Relaxed structures from a DFT study of an O vacancy near the interface of amorphous HfO2 on amorphous InGaZnO4

They can include metastable forms and reference structures, such as a clean host or a free molecule. Learned potentials proposed many of the starting structures, and made any amorphous part.

A periodic cell (Ga40Hf80In40O319Zn40), relaxed in HSE06:
519
Lattice="11 11 0 -11 11 0 0 0 26.3517" pbc="T T T"
O -3.072 12.071 0.044
O 7.93 12.059 0.028
O -4.927 8.404 0.099
O 6.077 8.404 0.074
In -9.282 9.318 0.248
In 1.725 9.316 0.254
O 4.354 5.731 0.419
O 4.358 16.724 0.423
O -5.811 11.087 0.477
O 5.185 11.087 0.467
Ga 0.849 4.323 0.717
O -7.562 8.281 0.658
O 3.446 8.285 0.655
Ga 0.851 15.32 0.71
O -0.636 5.581 0.835
O -0.627 16.587 0.847
In -1.405 2.101 0.933
In -1.399 13.102 0.938
Zn -5.771 13.028 1.028
Zn 5.222 13.027 1.018
O 0.209 7.951 1.117
O 0.2 18.959 1.115
O -3.331 9.797 1.5
O 7.664 9.789 1.492
Zn -4.037 7.466 1.593
Zn 6.974 7.482 1.584
O -3.816 5.406 1.682
O -3.815 16.415 1.681
In -6.162 9.569 1.823
In 4.84 9.571 1.815
O -10.262 10.287 1.845
O 0.738 10.288 1.842
In -1.298 9.532 1.874
In -9.12 12.026 1.944
In 1.88 12.03 1.929
In -1.301 20.533 1.878
O 0.734 2.817 1.97
O 1.832 5.361 1.969
O 0.725 13.813 1.964
O 1.832 16.355 1.964
Zn -3.72 11.598 2.075
Zn 7.275 11.597 2.053
Ga -1.998 5.498 2.202
In 3.639 6.597 2.206
O -7.362 13.141 2.212
O 3.635 13.148 2.205
Ga -1.999 16.503 2.206
In 3.632 17.598 2.2
O -2.22 7.445 2.282
O -2.216 18.449 2.291
O -4.378 13.414 2.373
O 6.621 13.416 2.358
Ga 0.66 6.765 2.475
Ga 0.653 17.76 2.462
O -1.762 3.652 2.626
O -1.767 14.656 2.625
O -1.733 11.842 2.662
O 9.26 11.84 2.659
O -5.655 7.75 2.77
O 5.355 7.754 2.763
O -7.806 10.429 2.827
O 3.196 10.437 2.816
Zn 2.959 3.776 2.907
Zn 2.962 14.781 2.909
Zn -4.785 15.212 2.947
Zn 6.207 15.208 2.955
O 1.994 7.829 3.104
O 1.987 18.818 3.105
O 4.503 4.901 3.443
O -5.151 10.84 3.392
O 5.85 10.843 3.377
O 4.498 15.911 3.453
O -0.549 5.92 3.607
Ga -9.386 9.602 3.582
Ga 1.622 9.612 3.578
O -0.546 16.921 3.612
Zn -6.775 11.913 3.727
Zn 4.229 11.918 3.714
In 0.099 3.84 3.793
In 0.095 14.839 3.787
O -0.692 9.278 3.921
Zn 8.161 13.448 3.856
Zn -2.84 13.457 3.869
O -0.681 20.275 3.926
O -9.793 11.596 4.096
O 1.206 11.598 4.091
O -3.365 6 4.518
In -1.907 7.597 4.504
O -3.352 16.992 4.52
In -1.891 18.588 4.514
O 1.988 4.021 4.577
In -0.819 11.355 4.607
In 10.184 11.354 4.61
O 1.981 15.014 4.574
In -5.234 7.198 4.747
In 5.78 7.201 4.744
Ga 6.834 10.38 4.832
O 3.67 6.837 4.938
Ga -4.174 10.386 4.856
O -3.73 8.654 4.974
O 7.285 8.652 4.96
O -4.242 14.295 5.022
O 6.762 14.295 5.005
O 3.659 17.844 4.971
O -0.805 2.629 5.19
O -2.84 11.684 5.229
O 8.164 11.672 5.228
O -0.819 13.643 5.189
O -8.96 9.431 5.436
O 2.052 9.429 5.427
O -7.283 12.687 5.405
O 3.724 12.695 5.391
In 3.641 4.836 5.543
In 3.62 15.839 5.553
Ga -3.757 4.831 5.883
Ga -3.754 15.832 5.891
Zn 5.416 13.173 6.046
Ga 2.993 8.017 6.126
In -9.006 11.614 6.101
In 2.002 11.622 6.089
Zn -5.599 13.184 6.069
Ga -8.019 8.03 6.152
O -5.38 5.621 6.311
O 5.63 5.637 6.309
O -5.038 11.099 6.334
O 5.967 11.082 6.311
O -1.093 7.504 6.441
O -0.049 10.736 6.504
O -1.102 18.508 6.466
O -0.063 21.749 6.518
O -6.269 8.494 6.73
O 4.743 8.473 6.712
Zn 0.375 8.79 6.764
Zn 0.355 19.807 6.774
Ga -0.388 3.039 6.942
Ga -0.395 14.064 6.939
Ga -3.282 12.006 7.081
Ga 7.715 11.959 7.083
O 0.055 4.756 7.41
O -2.689 4.901 7.387
O 1.808 7.428 7.383
O 0.041 15.776 7.439
O -2.701 15.919 7.405
O 1.797 18.465 7.422
Ga 4.861 10.148 7.452
Ga -6.145 10.166 7.477
O 0.966 1.912 7.634
O 3.292 4.502 7.568
Ga -1.247 6.089 7.551
O 0.966 12.928 7.593
O 3.253 15.524 7.575
Ga -1.264 17.107 7.597
Zn -5.476 6.977 7.722
Zn 5.546 6.973 7.741
O -7.887 10.727 7.726
O 3.122 10.716 7.698
O 6.441 13.232 7.69
O -4.558 13.267 7.705
O -1.836 2.166 7.768
O -1.837 13.192 7.772
Zn 1.732 5.596 8.042
O -2.57 10.616 8.06
O 8.43 10.598 8.102
Zn 1.711 16.632 8.089
In -0.633 11.394 8.436
In 10.354 11.406 8.474
O -3.847 7.299 8.697
O 7.156 7.287 8.747
In -3.257 3.456 8.891
O 0.582 9.536 8.859
In -3.239 14.5 8.923
O 0.561 20.567 8.875
O 5.709 10.402 9.034
O -5.278 10.42 9.057
Zn 1.997 13.304 9.14
Zn 2.035 2.234 9.166
In -3.459 9.211 9.242
Ga 4.175 15.549 9.245
Ga 4.18 4.554 9.262
O 4.46 6.475 9.259
O -0.77 6.674 9.302
In 7.514 9.203 9.293
Ga -8.647 9.995 9.268
Ga 2.354 10.036 9.253
O 4.476 17.454 9.263
Zn -5.53 12.404 9.437
Zn 5.451 12.369 9.43
O -0.797 17.688 9.352
O 3.906 13.697 9.546
O -7.091 13.691 9.582
O -7.383 8.91 10.031
O -4.952 15.53 10.041
O 6.063 15.496 9.988
O 2.375 5.375 10.093
Ga -0.116 8.32 10.071
O 3.555 8.936 10.09
O 2.363 16.42 10.122
Ga -0.129 19.335 10.075
O -8.845 11.451 10.328
O 2.117 11.512 10.265
O -3.896 13.04 10.29
O 7.104 12.975 10.284
O -0.979 11.934 10.395
In -4.712 6.603 10.53
Ga 3.108 7.135 10.532
O 10.001 11.954 10.465
Ga 3.132 18.144 10.549
O -2.051 3.958 10.57
In 6.257 6.64 10.6
O -1.746 9.017 10.572
O -2.059 15.004 10.632
O -1.748 20.044 10.637
Ga -1.437 5.678 10.701
Ga -1.439 16.725 10.806
O 1.312 13.782 10.937
O 1.322 2.705 10.972
O 1.341 7.851 11.134
O -4.519 8.782 11.099
O 6.424 8.783 11.119
Ga -6.098 9.846 11.108
O 1.368 18.918 11.088
Ga 4.858 9.829 11.16
O -5.941 11.667 11.329
In -2.768 11.734 11.339
O 4.987 11.656 11.309
In 8.185 11.621 11.357
Zn 0.6 0.629 11.54
Zn 0.598 11.706 11.522
In 3.354 12.877 11.54
Ga 1.72 4.362 11.572
O -2.854 6.418 11.596
In -7.61 12.816 11.594
Ga 1.657 15.434 11.627
Zn -4.304 14.436 11.712
Zn 6.714 14.364 11.664
O -2.874 17.467 11.674
O -0.027 5.154 11.787
O -6.47 6.747 11.89
O 4.429 6.736 11.88
O -0.052 16.236 11.923
O 3.484 3.906 12.169
O 3.445 14.938 12.155
In -1.205 3.174 12.368
In -2.537 8.489 12.456
In -1.219 14.288 12.479
O 0.31 10.046 12.568
In -2.366 19.477 12.573
O 0.286 20.979 12.586
O -6.786 9.436 12.799
Ga 4.377 5.267 12.93
O 4.277 9.445 12.907
O -3.152 13.222 12.903
O 7.915 13.181 12.88
Ga 4.429 16.228 12.896
Ga 1.024 8.425 12.973
O 7.865 10.51 13.036
O -2.91 10.56 12.997
Ga 1.068 19.345 12.961
O 6.159 15.527 13.135
O -0.19 1.633 13.247
O -0.277 12.63 13.2
O -4.894 15.602 13.222
O -0.678 7.566 13.261
O 2.613 12.105 13.309
O -8.317 12.08 13.402
O -0.588 18.521 13.393
Zn -5.521 8.243 13.489
O 2.014 17.713 13.465
O 1.24 4.018 13.617
Zn -3.281 5.809 13.622
O 1.951 6.759 13.62
O 1.147 14.959 13.599
Zn 5.772 8.641 13.676
Hf 0.149 5.79 13.817
O -3.799 7.649 13.816
Zn -0.854 10.787 13.85
Zn -3.289 16.853 13.758
O -1.607 4.628 13.935
O 7.332 7.72 13.934
Zn 10.393 10.771 14.015
O -1.648 15.651 14.016
Zn 3.264 10.478 14.146
Hf 0.215 16.751 14.137
Zn -7.717 10.351 14.175
Hf 1.445 2.212 14.465
Hf 1.385 13.17 14.459
Hf -3.622 12.021 14.627
Hf 7.415 11.99 14.607
O 1.881 8.993 14.72
O 4.3 16.537 14.736
O 4.133 5.581 14.79
O 1.863 19.873 14.755
O -5.383 13.299 15.111
O 5.673 13.301 15.082
Hf 3.194 7.428 15.195
O -6.281 8.232 15.349
O 8.977 10.929 15.335
Hf 2.999 18.14 15.271
O 4.851 8.395 15.443
O -2.081 10.917 15.367
Hf -5.396 15.277 15.426
Hf 5.757 15.279 15.383
O 0.631 11.363 15.518
O -3.538 5.21 15.593
O -10.32 11.333 15.56
O -4.94 10.864 15.739
O 6.1 10.868 15.737
O -2.601 13.379 15.725
O 8.494 13.415 15.709
O -3.7 16.191 15.714
O -0.138 5.809 15.805
O 2.844 13.651 15.846
O 1.656 16.676 15.83
O -8.146 13.669 15.924
O 0.035 13.828 15.92
O -0.788 17.009 15.941
O 0.124 2.789 15.988
Hf -1.692 4.27 16.107
O -7.669 10.753 16.096
O 3.288 10.838 16.073
Hf -1.816 15.28 16.192
Hf -1.035 12.17 16.548
Hf 4.526 12.304 16.524
Hf -1.012 1.156 16.577
Hf -6.479 12.267 16.561
Hf -9.657 9.724 16.714
Hf 1.245 9.792 16.673
Hf -5.136 9.047 16.785
O 7.576 7.833 16.942
O -3.466 8.025 16.923
O 2.37 7.581 16.983
Hf 6.075 9.16 17.013
O -0.205 8.215 17.118
O 2.433 18.852 17.146
O -0.162 19.247 17.134
O 5.493 15.323 17.332
O -5.645 15.286 17.366
Hf 1.773 14.34 17.486
Hf 0.623 17.399 17.456
Hf 1.727 3.223 17.589
Hf 0.635 6.434 17.609
O -0.093 4.318 17.722
O -0.1 15.325 17.683
O -0.537 10.581 17.757
O 10.362 10.565 17.792
O -2.603 4.657 17.861
O -5.864 7.415 17.927
O 5.169 7.507 17.983
O 5.885 12.5 18.032
O -2.678 15.6 17.974
Hf -1.962 8.745 18.135
O -5.159 12.483 18.065
Hf -4.202 17.092 18.141
Hf -1.949 19.666 18.135
Hf -4.238 6.105 18.167
O -1.721 1.902 18.32
O 2.211 10.14 18.33
O 7.595 10.092 18.285
O -1.667 12.94 18.304
O -7.562 13.233 18.338
O 3.507 13.298 18.251
O -8.775 10.231 18.388
O 2.112 5.118 18.507
O -5.901 9.929 18.516
O -3.056 10.377 18.542
O 4.976 10.015 18.568
O 1.07 12.907 18.605
O 2.126 16.139 18.557
O 0.951 1.829 18.696
Hf -7.433 8.484 19.026
Hf 3.59 8.484 19.038
O -2.857 7.187 19.219
Hf -5.774 14.224 19.185
Hf 5.253 14.229 19.16
Hf -1.229 3.691 19.278
O -0.398 6.201 19.324
Hf -1.167 14.716 19.301
O -0.398 17.155 19.333
O -2.849 18.147 19.259
O 1.692 7.698 19.604
Hf -1.296 11.364 19.637
O -5.135 5.285 19.706
Hf 6.314 11.264 19.71
Hf 9.871 11.372 19.665
Hf 2.587 11.8 19.655
O -5.159 16.291 19.708
O 1.691 18.748 19.7
Hf -4.674 11.249 19.76
Hf -8.401 11.774 19.755
O -0.984 9.026 19.934
O -0.987 20.078 19.92
O -4.153 13.507 20.191
O 6.867 13.523 20.189
Hf 1.401 5.732 20.414
O -6.417 12.258 20.413
O 4.582 12.272 20.36
Hf 1.387 16.747 20.372
O -2.382 4.748 20.479
O -2.346 15.71 20.541
O -7.941 9.893 20.622
O 2.998 9.9 20.601
O 0.572 11.144 20.586
O 0.4 4.029 20.668
O -6.72 7.569 20.663
O 4.277 7.608 20.684
O 8.167 11.045 20.699
O -10.37 11.136 20.683
O -1.237 13.134 20.74
O 0.431 15.01 20.7
O -1.235 2.137 20.765
O -6.834 14.832 20.805
O 4.186 14.826 20.788
Hf -1.743 6.633 20.927
O -2.874 11.151 20.901
Hf 0.824 9.114 21.008
Hf -1.737 17.597 20.95
Hf 0.816 20.074 21.059
O 2.301 12.971 21.335
O -4.985 9.908 21.446
O 6.02 9.946 21.442
O -8.709 13.023 21.386
Hf 4.693 5.716 21.604
Hf 4.659 16.712 21.608
O 0.186 6.994 21.718
O 0.163 18.024 21.747
Hf -3.469 3.585 21.777
Hf -3.477 14.547 21.773
Hf 0.411 2.255 21.909
O -3.041 7.811 21.873
Hf 0.419 13.209 21.867
O -3.039 18.81 21.866
O 2.562 5.927 21.989
O 2.539 16.913 21.988
O -4.501 5.227 22.291
Hf -6.78 9.213 22.279
Hf 4.208 9.228 22.268
Hf 7.933 9.766 22.333
Hf -6.861 13.329 22.347
Hf 4.141 13.322 22.315
O -4.478 16.219 22.293
Hf -3.069 9.766 22.386
O -0.884 9.542 22.542
O -0.888 20.555 22.539
O 2.092 8.679 22.575
O 2.109 19.665 22.601
O -2.07 5.564 22.81
O 4.055 11.223 22.835
O -6.953 11.218 22.855
O -4.832 13.428 22.901
O 6.177 13.433 22.879
O -2.056 16.593 22.853
O -5.902 7.381 23.095
O 5.11 7.394 23.091
O -2.252 2.875 23.228
O 4.162 4.286 23.218
O -2.262 13.857 23.232
O 4.148 15.272 23.209
O 0.63 11.798 23.437
O 0.616 0.828 23.454
O 0.431 3.414 23.53
Hf 1.538 6.975 23.464
O 0.417 14.372 23.51
Hf 1.541 17.951 23.465
Hf -3.757 6.727 23.572
Hf -3.75 17.74 23.579
O 8.528 11.124 23.941
O -2.467 11.094 23.992
O -3.747 8.768 24.095
O 7.272 8.792 24.064
O -7.734 13.111 24.304
O 3.257 13.101 24.28
Hf -1.3 15.394 24.338
Hf -1.316 4.418 24.353
Hf -0.581 10.398 24.362
Hf 10.401 10.411 24.361
O -7.01 9.264 24.504
O 3.977 9.268 24.485
O 0.089 6.026 24.563
O -4.864 11.316 24.589
O 6.131 11.321 24.581
Hf -3.656 12.983 24.581
Hf 7.351 12.976 24.561
O 0.093 17.009 24.578
O 2.956 6.345 24.683
O 2.963 17.334 24.69
O -5.102 5.851 24.898
O 0.642 8.616 24.884
Hf -6.864 11.234 24.889
Hf 4.133 11.239 24.876
O -5.108 16.853 24.892
O 0.63 19.62 24.88
Hf 1.209 2.046 25.019
Hf 1.206 13.041 24.998
Hf 3.986 4.354 25.184
O -2.482 6.358 25.199
Hf 3.977 15.352 25.177
O -2.505 17.396 25.232
Hf -6.413 7.419 25.336
Hf 4.581 7.422 25.328
O -2.815 3.637 25.529
O -2.806 14.649 25.525
Hf -3.707 10.02 25.783
Hf 7.288 10.018 25.767
O -5.462 14.085 25.765
O 5.525 14.084 25.758
Hf -0.837 18.274 25.85
O -0.19 0.771 25.907
O -0.29 3.303 25.921
Hf -0.836 7.271 25.854
O -1.684 9.231 25.864
O -0.186 11.769 25.897
O -0.286 14.301 25.918
O -1.689 20.248 25.852
O 2.232 3.696 25.993
O 2.231 14.685 25.985
O -8.615 11.376 26.114
O 2.388 11.372 26.11
Zn -4.215 4.767 26.265
Zn -4.194 15.794 26.255
